Relaxed crystal structures

YbCo6Ge6 (P6/mmm), relaxed in r2SCAN:
{"group": "P6/mmm", "cell": {"a": 5.056, "c": 7.747}, "sites": [["Yb", "1a", 0, 0, 0], ["Co", "6i", 0.5, 0, 0.2516], ["Ge", "2c", "1/3", "2/3", 0], ["Ge", "2d", "1/3", "2/3", 0.5], ["Ge", "2e", 0, 0, 0.3438]]}

YMn6Ge6 (P6/mmm), relaxed in r2SCAN:
{"group": "P6/mmm", "cell": {"a": 5.183, "c": 8.144}, "sites": [["Y", "1a", 0, 0, 0], ["Mn", "6i", 0.5, 0, 0.2517], ["Ge", "2c", "1/3", "2/3", 0], ["Ge", "2d", "1/3", "2/3", 0.5], ["Ge", "2e", 0, 0, 0.3447]]}

ZrMn6Ge6 (Immm), relaxed in r2SCAN:
{"group": "Immm", "cell": {"a": 5.134, "b": 8.869, "c": 8.123}, "sites": [["Zr", "2a", 0, 0, 0], ["Mn", "8k", 0.25, 0.25, 0.25], ["Mn", "4j", 0.5, 0, 0.2553], ["Ge", "4g", 0, 0.331, 0], ["Ge", "4h", 0, 0.3393, 0.5], ["Ge", "4i", 0, 0, 0.3397]]}

VMn6Ge6 (Immm), relaxed in r2SCAN:
{"group": "Immm", "cell": {"a": 5.076, "b": 8.803, "c": 8.119}, "sites": [["V", "2a", 0, 0, 0], ["Mn", "8k", 0.25, 0.25, 0.25], ["Mn", "4j", 0.5, 0, 0.2557], ["Ge", "4g", 0, 0.3257, 0], ["Ge", "4h", 0, 0.3372, 0.5], ["Ge", "4i", 0, 0, 0.3295]]}

TiMn6Ge6 (P-62m), relaxed in r2SCAN:
{"group": "P-62m", "cell": {"a": 6.826, "c": 5.499}, "sites": [["Ti", "1a", 0, 0, 0], ["Mn", "6i", 0.6586, 0, 0.2566], ["Ge", "3f", 0.359, 0, 0], ["Ge", "1b", 0, 0, 0.5], ["Ge", "2d", "1/3", "2/3", 0.5]]}

TiMn6Ge6 (Cmm2), relaxed in r2SCAN:
{"group": "Cmm2", "cell": {"a": 5.164, "b": 8.98, "c": 8.271}, "sites": [["Mn", "2a", 0, 0, 0], ["Ti", "2b", 0, 0.5, 0.2429], ["Mn", "2b", 0, 0.5, 0.7513], ["Mn", "4c", 0.25, 0.25, 0.2489], ["Mn", "4c", 0.25, 0.25, 0.745], ["Ge", "4e", 0, 0.3246, 0.9916], ["Ge", "4e", 0, 0.3338, 0.5028], ["Ge", "2a", 0, 0, 0.3177], ["Ge", "2a", 0, 0, 0.6831]]}

Mn6CoGe6 (P6/mmm), relaxed in r2SCAN:
{"group": "P6/mmm", "cell": {"a": 5.071, "c": 8.185}, "sites": [["Co", "1a", 0, 0, 0], ["Mn", "6i", 0.5, 0, 0.2501], ["Ge", "2c", "1/3", "2/3", 0], ["Ge", "2d", "1/3", "2/3", 0.5], ["Ge", "2e", 0, 0, 0.3037]]}
